Relaxed structures from a DFT study of a Si dangling bond (backed by two O and one Si) near the interface of SiO2 on Si0.75Ge0.25(110) strained to Si

They can include metastable forms and reference structures, such as a clean host or a free molecule. Learned potentials proposed many of the starting structures, and made any amorphous part.

A periodic cell (Ge24H5O73Si128, charge -1), relaxed in r2SCAN:
230
Lattice="10.8886 0 0 0 11.5491 0 -0.1192 0.8476 31.2664" pbc="T T T"
Si 1.504 4.104 0.533
Si 1.491 0.331 0.613
Si 7.932 2.165 0.627
Si 7.966 6.083 0.615
Si 1.461 7.907 0.637
Si 2.86 6.044 0.671
Si 2.724 9.889 0.697
Si 6.63 0.219 0.845
Si 2.897 2.212 0.764
Si 6.682 4.14 0.826
Si 6.71 8.04 0.831
Si 8.074 9.94 0.796
Si 0.018 4.126 2.447
Si 0.003 0.308 2.5
Si 9.492 2.207 2.45
Si 9.491 6.029 2.452
Ge 0.013 7.956 2.554
Si 9.536 9.93 2.612
Si 4.025 6.052 2.705
Si 3.986 9.91 2.686
Si 5.346 0.254 2.775
Si 4.042 2.187 2.78
Ge 5.402 4.128 2.801
Ge 5.394 7.999 2.784
Si 1.235 0.275 4.538
Si 8.159 2.198 4.462
Si 1.28 4.163 4.485
Si 8.198 6.047 4.486
Si 6.78 0.295 4.612
Ge 2.611 2.204 4.641
Si 2.665 6.05 4.597
Si 1.294 7.947 4.593
Ge 2.642 9.905 4.629
Ge 8.181 9.908 4.595
Si 6.852 4.133 4.653
Si 6.82 7.95 4.665
Si 10.848 0.248 6.508
Ge 9.462 2.173 6.48
Ge -0.024 4.154 6.493
Si 4.075 6.045 6.502
Si 9.491 6.091 6.461
Si 10.859 7.983 6.532
Si 5.454 0.261 6.558
Ge 4.07 2.211 6.59
Si 5.467 4.147 6.552
Si 5.43 7.974 6.567
Si 4.077 9.902 6.559
Si 9.507 9.893 6.574
Ge 8.121 6.064 8.425
Ge 1.338 0.269 8.474
Si 6.784 0.269 8.491
Si 2.696 2.223 8.533
Si 8.122 2.192 8.47
Si 1.328 4.11 8.483
Si 6.769 4.104 8.493
Ge 2.712 6.053 8.473
Si 1.331 7.999 8.457
Si 6.743 8.008 8.523
Si 2.733 9.877 8.498
Si 8.142 9.901 8.495
Si 9.483 2.189 10.401
Si -0.016 4.088 10.417
Si 4.068 6.086 10.435
Ge 9.538 6.065 10.404
Si 0.017 8.02 10.41
Si 9.508 9.9 10.413
Si -0.039 11.821 10.445
Si 4.004 2.205 10.469
Ge 5.412 4.126 10.462
Si 5.423 7.988 10.479
Si 4.028 9.866 10.472
Ge 5.4 11.818 10.45
Si 8.129 2.193 12.334
Si 2.675 2.189 12.404
Si 1.312 4.104 12.366
Si 6.776 4.095 12.42
Ge 2.672 6.068 12.362
Ge 8.13 6.053 12.396
Si 1.298 8.023 12.382
Si 6.737 7.993 12.437
Si 2.702 9.9 12.423
Ge 8.156 9.902 12.388
Si 1.337 11.807 12.372
Si 6.768 11.836 12.411
Si 4.057 2.174 14.315
Ge 9.513 2.218 14.273
Si 5.425 4.078 14.345
Si 0 4.158 14.316
Si 9.527 6.075 14.318
Si -0.018 7.984 14.327
Si 5.417 11.822 14.343
Ge 4.088 6.068 14.353
Si 5.418 8.034 14.397
Si 4.019 9.918 14.405
Si 9.483 9.858 14.371
Ge 0.009 11.779 14.366
Si 1.446 4.112 16.18
Ge 8.102 6.067 16.232
Si 2.757 2.172 16.261
Ge 8.199 2.193 16.302
Si 6.748 4.105 16.281
Si 2.697 6.065 16.275
Si 8.095 9.897 16.273
Si 6.758 11.814 16.281
Ge 1.226 7.974 16.381
Si 6.693 8.019 16.384
Si 2.681 9.894 16.382
Si 1.348 11.841 16.359
Si 0.18 4.227 18.107
Si 9.536 5.998 18.109
Si 4.095 2.184 18.206
Si 9.683 2.329 18.211
Si 5.421 4.117 18.239
Si 4.007 6.004 18.22
Si 9.428 9.921 18.189
Si 5.419 11.791 18.228
Si -0.046 11.785 18.289
Si 5.288 7.946 18.361
Si 10.743 7.98 18.422
Si 3.969 9.956 18.395
H 3.163 2.176 19.376
O 8.622 2.748 19.41
O 8.573 5.5 19.365
O 1.032 4.389 19.526
O 8.474 10.145 19.523
O 6.366 4.093 19.601
O 3.095 6.019 19.586
O 6.376 11.76 19.574
O 0.822 11.524 19.667
O 6.13 7.681 19.777
O 3.094 10.228 19.777
Si 7.946 4.127 19.942
Si 1.901 5.392 20.476
Si 7.402 10.88 20.459
Si 1.748 10.594 20.629
Si 0.087 7.922 20.831
O 1.04 6.569 21.137
O 1.086 9.234 21.165
Si 6.152 8.188 21.306
O 6.645 9.729 21.312
O 8.232 4.133 21.511
O 8.083 11.902 21.514
O 2.546 4.502 21.662
O 4.674 8.178 21.99
O 1.989 11.485 21.959
O 7.052 7.226 22.27
O 3.154 2.111 22.623
O 4.997 3.997 22.599
Si 3.397 3.707 22.742
Si 7.724 0.827 23.015
O 6.641 2.016 23.044
Si 8.743 4.594 22.95
O 9.234 6.141 23.03
Si 2.131 0.988 23.166
O 9.987 3.693 23.424
Si 8.172 7.296 23.452
Si 6.119 3.421 23.629
Si 4.492 8.319 23.59
O 0.751 1.689 23.66
O 8.468 8.893 23.655
O 9.076 1.24 23.776
O 7.037 11.163 23.8
O 7.41 4.369 23.868
O 3.269 9.289 23.955
H 0.456 9.582 24.071
Si 10.238 2.28 24.171
O 4.152 6.856 24.219
O 5.863 8.904 24.241
O 2.967 4.082 24.273
Si 7.261 9.705 24.411
O 2.714 11.764 24.471
O 0.843 9.886 24.896
O 7.852 6.877 25.017
Si 2.422 10.241 24.952
O 5.365 3.273 25.068
Si 3.916 3.812 25.564
Si 3.631 6.698 25.748
O 10.135 2.543 25.778
O 2.031 6.952 25.84
O 7.607 9.918 25.98
O 10.296 7.147 26.119
O 9.059 4.887 26.32
O 4.031 5.24 26.33
Si 8.815 6.488 26.259
O 3.263 2.697 26.519
O 2.873 10.027 26.498
H 6.684 12.257 26.479
O 4.387 7.85 26.584
Si 9.468 3.452 26.938
Si 0.819 7.06 26.899
Si 6.777 10.89 26.991
O 5.315 10.278 27.198
Si 4.075 9.277 27.278
O 8.139 2.803 27.617
O 8.128 7.044 27.614
O 1.372 1.327 27.788
Si 2.649 2.298 27.943
O 0.897 5.79 27.884
O 1.027 8.326 27.871
O 10.481 3.612 28.196
O 7.481 10.892 28.449
O 9.867 12.044 28.546
O 2.177 3.646 28.716
O 9.69 9.44 28.702
O 3.737 1.498 28.844
Si 0.798 4.491 28.808
O 3.848 8.89 28.841
O 7.383 4.959 28.92
Si 7.46 3.36 28.979
Si 7.427 6.559 28.975
Si 0.368 9.195 29.039
Si 0.54 12.14 28.956
O 5.936 2.845 29.067
O 5.919 7.153 29.075
O 1.117 10.633 29.123
Si 8.939 10.822 29.088
Si 4.763 7.996 29.84
Si 4.804 2.074 29.911
O 8.312 2.917 30.3
O 8.318 6.993 30.275
O 0.659 1.346 30.388
O 0.548 4.882 30.362
O 0.489 8.522 30.504
O 3.785 6.985 30.648
O 8.871 10.912 30.697
O 5.518 0.912 30.778
H 3.552 10.755 30.825
O 4.004 3.063 30.912
O 5.511 9.011 30.852
H 5.586 5.033 30.978

A periodic cell (Ge24H5O73Si128, net moment 1 μB), relaxed in r2SCAN:
230
Lattice="10.8886 0 0 0 11.5491 0 -0.1192 0.8476 31.2664" pbc="T T T"
Si 1.512 4.103 0.54
Si 1.496 0.33 0.612
Si 7.937 2.166 0.626
Si 7.972 6.084 0.623
Si 1.466 7.907 0.65
Si 2.865 6.045 0.674
Si 2.729 9.889 0.698
Si 6.637 0.22 0.847
Si 2.903 2.209 0.766
Si 6.687 4.14 0.829
Si 6.717 8.041 0.836
Si 8.08 9.941 0.799
Si 9.498 2.207 2.449
Si 0.022 4.125 2.45
Si 0.008 0.308 2.499
Si 9.498 6.029 2.458
Ge 0.018 7.955 2.566
Si 9.543 9.929 2.615
Si 4.031 6.052 2.707
Si 3.991 9.91 2.687
Si 5.351 0.253 2.776
Si 4.047 2.186 2.782
Ge 5.405 4.127 2.803
Ge 5.398 8 2.787
Si 1.24 0.273 4.537
Si 8.162 2.196 4.459
Si 1.286 4.162 4.485
Si 8.201 6.046 4.487
Si 6.786 0.292 4.612
Ge 2.615 2.201 4.64
Si 2.669 6.049 4.598
Si 1.3 7.946 4.605
Ge 2.646 9.904 4.629
Ge 8.186 9.906 4.596
Si 6.857 4.131 4.652
Si 6.825 7.948 4.665
Si 10.851 0.245 6.504
Ge 9.466 2.17 6.474
Si 5.47 4.144 6.55
Ge -0.021 4.15 6.489
Si 4.08 6.043 6.5
Si 9.495 6.087 6.46
Si 10.862 7.979 6.543
Si 5.457 0.258 6.554
Ge 4.075 2.208 6.587
Si 5.433 7.972 6.564
Si 4.081 9.899 6.557
Si 9.511 9.89 6.575
Ge 8.122 6.06 8.418
Ge 1.342 0.266 8.467
Si 6.788 0.264 8.486
Si 2.7 2.219 8.528
Si 8.124 2.188 8.462
Si 1.332 4.105 8.476
Si 6.772 4.1 8.489
Ge 2.715 6.048 8.469
Si 1.335 7.994 8.47
Si 6.747 8.004 8.52
Si 2.736 9.873 8.495
Si 8.143 9.896 8.493
Si 9.486 2.184 10.39
Si -0.015 4.083 10.407
Si 4.073 6.081 10.428
Ge 9.539 6.059 10.396
Si 0.014 8.015 10.424
Si 9.51 9.897 10.411
Si -0.037 11.817 10.436
Ge 5.402 11.812 10.442
Si 4.008 2.199 10.464
Ge 5.414 4.121 10.455
Si 5.426 7.983 10.474
Si 4.032 9.86 10.466
Si 8.129 2.188 12.32
Si 2.677 2.184 12.395
Si 1.315 4.098 12.352
Si 6.777 4.09 12.412
Ge 8.13 6.049 12.383
Ge 2.674 6.06 12.352
Si 1.304 8.016 12.398
Si 6.74 7.988 12.432
Si 2.704 9.896 12.415
Ge 8.158 9.895 12.384
Si 1.341 11.802 12.359
Si 6.771 11.83 12.4
Si 4.053 2.167 14.307
Ge 9.516 2.213 14.252
Si 0.004 4.149 14.299
Si 5.423 4.069 14.335
Ge 4.095 6.062 14.334
Si 9.525 6.061 14.306
Si -0.032 7.977 14.343
Ge 0.011 11.777 14.349
Si 5.415 11.82 14.325
Si 5.422 8.029 14.393
Si 4.026 9.915 14.39
Si 9.481 9.861 14.374
Si 1.449 4.098 16.162
Ge 8.079 6.054 16.201
Si 2.768 2.164 16.263
Ge 8.199 2.188 16.273
Si 6.74 4.089 16.272
Si 2.72 6.036 16.268
Si 8.079 9.902 16.266
Si 1.345 11.843 16.342
Si 6.752 11.821 16.259
Ge 1.29 7.969 16.359
Si 6.687 8.016 16.389
Si 2.701 9.915 16.377
Si 0.182 4.194 18.082
Si 9.511 5.938 18.067
Si 4.103 2.179 18.213
Si 9.662 2.322 18.185
Si 5.438 4.104 18.241
Si 4.031 5.987 18.205
Si 9.403 9.967 18.185
Si 5.441 11.796 18.215
Si 10.652 7.972 18.274
Si -0.041 11.807 18.272
Si 5.283 7.945 18.367
Si 3.991 9.97 18.383
H 3.181 2.169 19.39
O 8.613 2.744 19.389
O 8.577 5.499 19.359
O 1.03 4.345 19.507
O 6.423 11.746 19.539
O 6.371 4.096 19.611
O 3.103 5.979 19.567
O 8.508 10.107 19.568
O 0.84 11.577 19.647
O 6.098 7.684 19.798
O 3.112 10.264 19.763
Si 7.952 4.12 19.943
Si 1.918 5.332 20.443
Si 7.413 10.874 20.469
Si 0.286 7.918 20.551
Si 1.769 10.651 20.599
O 1.042 6.557 21.043
O 1.08 9.249 21.038
Si 6.103 8.203 21.325
O 6.629 9.734 21.312
O 8.281 4.123 21.5
O 8.084 11.906 21.514
O 2.515 4.498 21.677
O 4.621 8.223 21.997
O 1.978 11.474 21.962
O 6.986 7.229 22.294
O 3.139 2.103 22.608
O 4.974 4.005 22.585
Si 3.383 3.695 22.749
Si 8.746 4.622 22.943
Si 7.718 0.855 23.008
O 6.628 2.039 23.017
O 9.2 6.189 22.985
Si 2.109 0.991 23.169
O 9.994 3.749 23.456
Si 8.111 7.294 23.475
O 0.737 1.717 23.635
Si 6.108 3.441 23.612
Si 4.448 8.347 23.604
O 8.424 8.889 23.649
O 9.061 1.298 23.761
O 7.394 4.403 23.832
O 7.036 11.189 23.796
O 3.203 9.285 23.982
Si 10.236 2.314 24.174
O 4.134 6.872 24.218
O 5.824 8.945 24.235
O 2.954 4.069 24.276
Si 7.234 9.729 24.408
O 2.692 11.782 24.48
O 0.784 10.084 24.83
H 0.356 9.226 24.864
O 7.845 6.865 25.036
Si 2.383 10.268 24.977
O 5.364 3.296 25.055
Si 3.913 3.815 25.568
O 10.143 2.55 25.782
Si 3.625 6.711 25.752
O 2.021 6.974 25.85
O 7.591 9.926 25.973
O 10.305 7.176 26.115
O 9.091 4.899 26.33
O 4.016 5.248 26.324
Si 8.825 6.493 26.276
H 6.69 0.721 26.486
O 3.276 2.695 26.524
O 2.859 10.018 26.511
O 4.39 7.86 26.581
Si 9.475 3.452 26.949
Si 0.818 7.045 26.926
Si 6.772 10.902 26.996
O 5.304 10.299 27.189
Si 4.075 9.284 27.284
O 8.135 2.812 27.61
O 8.146 7.053 27.627
O 1.38 1.319 27.786
Si 2.657 2.289 27.947
O 0.884 5.762 27.878
O 1.02 8.312 27.895
O 10.481 3.592 28.213
O 7.481 10.887 28.449
O 9.87 12.041 28.543
O 2.182 3.637 28.718
O 9.689 9.439 28.705
O 3.744 1.49 28.847
Si 0.799 4.47 28.822
O 3.856 8.893 28.844
O 7.385 4.963 28.913
Si 7.459 3.364 28.978
Si 7.433 6.562 28.985
Si 0.544 12.137 28.956
O 5.936 2.847 29.064
O 5.927 7.159 29.075
Si 0.363 9.194 29.059
O 1.117 10.628 29.126
Si 8.94 10.824 29.09
Si 4.771 7.998 29.846
Si 4.81 2.072 29.913
O 8.312 2.92 30.297
O 8.325 6.99 30.284
O 0.665 1.346 30.385
O 0.554 4.879 30.368
O 0.479 8.525 30.524
O 3.789 6.987 30.65
O 8.874 10.916 30.698
O 5.527 0.912 30.779
H 3.558 10.753 30.828
O 4.009 3.061 30.913
O 5.517 9.012 30.858
H 5.593 5.035 30.979

A periodic cell (Ge24H5O73Si128, charge +1), relaxed in r2SCAN:
230
Lattice="10.8886 0 0 0 11.5491 0 -0.1192 0.8476 31.2664" pbc="T T T"
Si 1.493 0.328 0.616
Si 7.934 2.165 0.632
Si 1.512 4.102 0.551
Si 7.969 6.081 0.631
Si 2.864 6.043 0.679
Si 1.466 7.905 0.653
Si 2.727 9.887 0.701
Si 2.9 2.207 0.773
Si 6.684 4.138 0.834
Si 6.716 8.039 0.844
Si 8.078 9.938 0.806
Si 6.637 0.218 0.852
Si 0.006 0.307 2.504
Si 9.498 2.205 2.452
Si 0.02 4.123 2.457
Si 9.498 6.027 2.463
Ge 0.017 7.954 2.569
Si 9.544 9.928 2.62
Si 4.032 6.051 2.711
Si 3.99 9.908 2.689
Si 5.349 0.25 2.78
Si 4.048 2.183 2.787
Ge 5.403 4.125 2.807
Ge 5.396 7.998 2.793
Si 1.24 0.272 4.539
Si 8.161 2.195 4.459
Si 1.287 4.161 4.488
Si 8.201 6.045 4.49
Si 6.787 0.291 4.613
Ge 2.614 2.201 4.643
Si 2.668 6.049 4.6
Si 1.301 7.945 4.606
Ge 2.645 9.903 4.63
Ge 8.185 9.906 4.598
Si 6.858 4.13 4.654
Si 6.826 7.948 4.668
Si 10.85 0.246 6.504
Ge 9.468 2.17 6.472
Ge -0.021 4.151 6.49
Si 4.083 6.043 6.499
Si 9.498 6.088 6.461
Si 10.862 7.98 6.544
Si 5.457 0.258 6.554
Ge 4.076 2.208 6.587
Si 5.47 4.144 6.55
Si 5.434 7.972 6.566
Si 4.082 9.899 6.556
Si 9.512 9.89 6.576
Ge 8.122 6.061 8.417
Ge 1.345 0.267 8.465
Si 6.791 0.266 8.482
Si 2.701 2.22 8.527
Si 8.126 2.189 8.459
Si 1.335 4.107 8.475
Si 6.775 4.101 8.487
Ge 2.717 6.049 8.465
Si 1.339 7.995 8.468
Si 6.749 8.006 8.52
Si 2.737 9.874 8.493
Si 8.145 9.898 8.494
Si 9.49 2.187 10.384
Si -0.012 4.085 10.404
Si 4.078 6.083 10.42
Ge 9.543 6.06 10.391
Si 0.014 8.018 10.419
Si 9.514 9.9 10.41
Si -0.033 11.82 10.432
Ge 5.405 11.815 10.436
Si 4.011 2.201 10.462
Ge 5.416 4.122 10.452
Si 5.429 7.986 10.474
Si 4.037 9.862 10.461
Si 8.133 2.191 12.31
Si 1.319 4.098 12.348
Ge 2.676 6.061 12.341
Si 2.682 2.186 12.395
Si 6.781 4.092 12.407
Ge 8.133 6.05 12.377
Si 1.313 8.018 12.388
Si 6.745 7.991 12.432
Si 2.709 9.9 12.41
Ge 8.16 9.899 12.383
Si 1.345 11.805 12.354
Si 6.775 11.834 12.39
Ge 9.517 2.214 14.243
Si 4.06 2.17 14.307
Si 0.008 4.146 14.296
Si 5.429 4.071 14.331
Ge 4.104 6.064 14.315
Si 9.526 6.055 14.303
Si -0.043 7.979 14.321
Ge 0.015 11.782 14.343
Si 5.423 11.823 14.314
Si 5.43 8.032 14.395
Si 4.036 9.92 14.379
Si 9.482 9.87 14.376
Si 1.457 4.087 16.156
Ge 8.078 6.057 16.201
Si 2.787 2.162 16.271
Ge 8.191 2.19 16.256
Si 6.737 4.09 16.276
Si 2.74 6.014 16.254
Ge 1.348 7.971 16.288
Si 8.079 9.903 16.275
Si 6.75 11.823 16.252
Si 1.348 11.853 16.334
Si 6.685 8.017 16.401
Si 2.721 9.94 16.376
Si 0.192 4.16 18.075
Si 9.513 5.892 18.064
Si 10.607 7.976 18.12
Si 4.117 2.175 18.23
Si 9.633 2.323 18.172
Si 4.037 5.982 18.194
Si 9.399 10.01 18.201
Si 5.465 11.797 18.218
Si 5.446 4.105 18.252
Si -0.034 11.839 18.263
Si 5.282 7.943 18.38
Si 4.005 9.98 18.383
H 3.196 2.161 19.408
O 8.601 2.753 19.383
O 8.605 5.506 19.382
O 1.023 4.283 19.521
O 3.061 5.981 19.54
O 6.475 11.722 19.517
O 6.377 4.127 19.622
O 8.555 10.074 19.616
O 0.845 11.634 19.648
O 6.082 7.674 19.814
O 3.101 10.27 19.763
Si 7.957 4.127 19.959
Si 0.734 7.92 20.167
Si 1.921 5.27 20.426
Si 7.432 10.858 20.488
Si 1.775 10.713 20.586
O 1.016 6.564 20.95
O 1.046 9.26 20.948
Si 6.085 8.198 21.342
O 6.624 9.726 21.31
O 8.291 4.116 21.509
O 8.091 11.9 21.526
O 2.499 4.525 21.706
O 4.599 8.23 22.003
O 1.943 11.451 21.987
O 6.967 7.222 22.305
O 3.098 2.1 22.576
O 4.957 3.991 22.583
Si 3.37 3.684 22.765
Si 7.71 0.855 23.019
O 6.623 2.041 23.007
Si 8.739 4.626 22.957
O 9.186 6.197 22.975
Si 2.087 0.994 23.186
O 9.984 3.756 23.475
Si 8.093 7.291 23.492
O 0.717 1.718 23.64
Si 6.097 3.437 23.614
Si 4.434 8.351 23.62
O 8.408 8.886 23.645
O 9.047 1.304 23.775
O 7.376 4.41 23.827
O 7.02 11.187 23.791
O 3.193 9.296 23.987
Si 10.221 2.319 24.195
O 4.115 6.873 24.219
O 5.817 8.942 24.236
O 2.941 4.044 24.288
Si 7.224 9.73 24.415
O 2.691 11.789 24.482
O 0.778 10.106 24.829
O 7.84 6.859 25.047
H 0.322 9.281 25.01
Si 2.377 10.277 24.994
O 5.355 3.286 25.053
Si 3.908 3.805 25.583
O 10.137 2.549 25.799
Si 3.614 6.708 25.76
O 2.011 6.964 25.856
O 7.592 9.929 25.973
O 10.299 7.179 26.121
O 9.089 4.897 26.334
O 4.013 5.244 26.321
Si 8.823 6.491 26.291
H 6.696 0.72 26.496
O 3.276 2.686 26.537
O 2.852 10.022 26.521
O 4.379 7.862 26.579
Si 0.812 7.041 26.937
Si 9.468 3.453 26.966
Si 6.772 10.901 27.004
O 5.301 10.297 27.174
Si 4.073 9.285 27.292
O 8.125 2.813 27.616
O 8.143 7.054 27.637
O 1.371 1.318 27.792
O 0.873 5.762 27.89
O 1.019 8.315 27.893
Si 2.65 2.285 27.962
O 10.474 3.592 28.228
O 7.476 10.873 28.457
O 9.862 12.037 28.548
O 2.176 3.638 28.723
O 9.687 9.434 28.709
Si 0.793 4.469 28.835
O 3.858 8.896 28.849
O 3.735 1.485 28.86
O 7.379 4.963 28.916
Si 7.448 3.364 28.986
Si 7.428 6.561 28.995
Si 0.535 12.135 28.963
O 5.925 2.847 29.067
O 5.923 7.161 29.078
Si 0.361 9.192 29.065
O 1.113 10.627 29.132
Si 8.936 10.817 29.098
Si 4.805 2.07 29.922
Si 4.769 7.998 29.854
O 8.304 2.919 30.302
O 8.322 6.988 30.292
O 0.658 1.345 30.392
O 0.551 4.878 30.38
O 0.481 8.519 30.526
O 3.785 6.987 30.652
O 8.872 10.909 30.705
O 5.527 0.911 30.784
H 3.558 10.751 30.832
O 4.006 3.06 30.922
O 5.515 9.01 30.866
H 5.589 5.035 30.985

A periodic cell (Ge24H5O73Si128, charge +1), relaxed in r2SCAN:
230
Lattice="10.8886 0 0 0 11.5491 0 -0.1192 0.8476 31.2664" pbc="T T T"
Si 1.512 4.097 0.546
Si 1.492 0.325 0.618
Si 7.933 2.159 0.627
Si 7.965 6.078 0.629
Si 1.466 7.9 0.649
Si 2.864 6.038 0.681
Si 2.725 9.884 0.701
Si 6.631 0.215 0.842
Si 2.901 2.203 0.768
Si 6.683 4.134 0.832
Si 6.711 8.036 0.841
Si 8.073 9.935 0.804
Si 0.003 0.307 2.505
Si 9.494 2.205 2.452
Si 0.017 4.123 2.452
Si 9.494 6.027 2.462
Ge 0.013 7.955 2.563
Si 9.538 9.929 2.62
Si 4.031 6.05 2.713
Si 3.987 9.909 2.69
Si 5.348 0.25 2.775
Si 4.047 2.184 2.784
Ge 5.404 4.125 2.808
Ge 5.393 7.999 2.792
Si 1.236 0.276 4.542
Si 8.158 2.198 4.462
Si 1.283 4.164 4.486
Si 8.197 6.048 4.492
Si 6.783 0.295 4.611
Ge 2.611 2.204 4.641
Si 2.665 6.051 4.601
Si 1.296 7.948 4.601
Ge 2.641 9.907 4.632
Ge 8.181 9.909 4.6
Si 6.854 4.133 4.658
Si 6.822 7.952 4.669
Si 10.847 0.253 6.51
Ge 9.463 2.177 6.477
Ge -0.025 4.157 6.489
Si 4.078 6.05 6.503
Si 9.492 6.094 6.464
Si 10.857 7.986 6.54
Si 5.453 0.265 6.553
Ge 4.071 2.215 6.589
Si 5.466 4.15 6.556
Si 5.43 7.979 6.569
Si 4.077 9.906 6.559
Si 9.508 9.897 6.578
Ge 8.117 6.07 8.423
Ge 1.339 0.277 8.474
Si 6.786 0.276 8.483
Si 2.696 2.23 8.532
Si 8.122 2.199 8.466
Si 1.33 4.116 8.475
Si 6.769 4.11 8.496
Ge 2.712 6.059 8.471
Si 1.333 8.005 8.463
Si 6.744 8.016 8.525
Si 2.732 9.884 8.497
Si 8.141 9.908 8.497
Si -0.039 0.284 10.445
Si 9.484 2.2 10.394
Si -0.015 4.096 10.405
Si 4.074 6.096 10.428
Ge 9.538 6.071 10.398
Si 0.01 8.03 10.413
Si 9.509 9.913 10.415
Ge 5.398 11.828 10.436
Si 4.004 2.212 10.469
Ge 5.41 4.134 10.465
Si 5.422 8.001 10.48
Si 4.027 9.878 10.468
Si 8.125 2.208 12.322
Si 1.32 4.112 12.346
Ge 2.672 6.077 12.35
Si 2.681 2.199 12.409
Si 6.773 4.107 12.425
Ge 8.126 6.063 12.386
Si 1.307 8.034 12.378
Si 6.738 8.004 12.437
Si 2.7 9.919 12.421
Ge 8.151 9.916 12.387
Si 1.331 11.825 12.378
Si 6.768 11.851 12.39
Si 4.062 2.181 14.324
Ge 9.497 2.255 14.266
Si 0.006 4.169 14.286
Ge 4.096 6.075 14.334
Si 9.517 6.073 14.312
Si -0.053 8.001 14.297
Si 5.432 11.836 14.323
Si 5.425 4.089 14.358
Si 5.422 8.042 14.403
Si 4.035 9.938 14.389
Si 9.472 9.885 14.378
Ge -0.005 11.81 14.374
Si 1.443 4.093 16.151
Si 2.687 6.053 16.248
Ge 8.093 6.065 16.237
Si 6.802 11.845 16.236
Si 2.788 2.178 16.288
Ge 8.177 2.245 16.292
Si 6.671 4.152 16.349
Ge 1.304 8.006 16.264
Si 8.098 9.896 16.294
Si 6.688 8.019 16.402
Si 2.715 9.955 16.378
Si 1.34 11.871 16.364
Si 0.186 4.122 18.072
Si 9.546 5.901 18.098
Si 9.621 2.297 18.223
Si 3.887 6.151 18.242
Si 10.708 7.946 18.171
Si 9.429 9.944 18.222
Si 5.537 11.864 18.186
Si 4.112 2.198 18.258
Si 4.074 10.067 18.342
Si -0.032 11.782 18.307
Si 5.323 4.208 18.358
Si 5.288 8.004 18.385
H 3.189 2.074 19.425
O 8.544 2.775 19.381
O 8.604 5.521 19.396
O 1.144 4.2 19.463
O 2.666 6.423 19.548
O 6.518 11.735 19.506
O 8.555 10.032 19.617
O 6.336 4.212 19.662
O 0.849 11.437 19.664
O 6.092 7.677 19.803
O 3.296 10.473 19.757
Si 7.926 4.159 19.969
Si 1.177 7.674 20.028
Si 1.813 5.248 20.469
Si 7.451 10.846 20.48
Si 1.904 10.614 20.569
O 1.498 9.025 20.82
O 0.803 6.418 21.012
Si 6.11 8.194 21.337
O 6.621 9.73 21.304
O 8.266 4.118 21.518
O 8.123 11.871 21.528
O 2.673 4.546 21.591
O 4.624 8.204 21.998
O 1.941 11.356 21.988
O 7.002 7.213 22.284
O 3.068 2.07 22.479
O 5.011 3.917 22.563
Si 3.422 3.633 22.704
Si 7.742 0.806 23.027
O 6.653 1.988 23.028
Si 8.749 4.592 22.967
O 9.199 6.156 23.006
Si 2.096 0.947 23.142
O 10.002 3.703 23.437
Si 8.114 7.266 23.488
O 0.735 1.675 23.622
Si 6.129 3.383 23.63
Si 4.454 8.329 23.614
O 8.438 8.858 23.651
O 9.075 1.25 23.792
O 7.042 11.141 23.793
O 7.404 4.354 23.861
O 3.224 9.286 23.981
Si 10.243 2.28 24.186
O 2.958 3.999 24.214
O 4.111 6.853 24.203
O 5.842 8.9 24.236
Si 7.249 9.69 24.423
O 2.736 11.786 24.448
O 0.811 10.121 24.807
O 5.349 3.251 25.049
O 7.829 6.842 25.043
H 0.353 9.289 24.951
Si 2.41 10.279 24.976
Si 3.891 3.775 25.542
Si 3.597 6.69 25.739
O 10.156 2.544 25.786
O 1.995 6.956 25.831
O 7.613 9.895 25.981
O 10.289 7.177 26.114
O 9.096 4.888 26.324
O 3.978 5.215 26.28
Si 8.817 6.481 26.285
O 3.238 2.669 26.496
O 2.874 10.023 26.507
H 6.701 12.235 26.483
O 4.363 7.832 26.572
Si 0.804 7.042 26.923
Si 9.478 3.444 26.955
Si 6.785 10.87 27.002
O 5.32 10.253 27.172
Si 4.077 9.261 27.283
O 8.137 2.804 27.609
O 8.139 7.043 27.632
O 1.368 1.313 27.791
Si 2.646 2.282 27.94
O 0.872 5.767 27.883
O 1.022 8.319 27.873
O 10.483 3.589 28.216
O 7.481 10.862 28.459
O 9.863 12.029 28.552
O 2.185 3.641 28.698
O 9.694 9.426 28.708
O 3.745 1.492 28.83
Si 0.801 4.47 28.822
O 3.855 8.878 28.841
O 7.389 4.954 28.914
Si 7.459 3.355 28.98
Si 7.429 6.553 28.993
Si 0.537 12.13 28.965
O 5.935 2.843 29.061
O 5.921 7.147 29.077
Si 0.37 9.187 29.056
O 1.118 10.623 29.13
Si 8.941 10.807 29.101
Si 4.805 2.069 29.907
Si 4.768 7.987 29.851
O 8.311 2.911 30.299
O 8.32 6.985 30.289
O 0.66 1.342 30.392
O 0.561 4.873 30.369
O 0.496 8.506 30.513
O 3.785 6.979 30.655
O 8.876 10.898 30.708
O 5.521 0.908 30.774
H 3.557 10.75 30.832
O 3.998 3.053 30.907
O 5.513 9.004 30.86
H 5.586 5.029 30.984
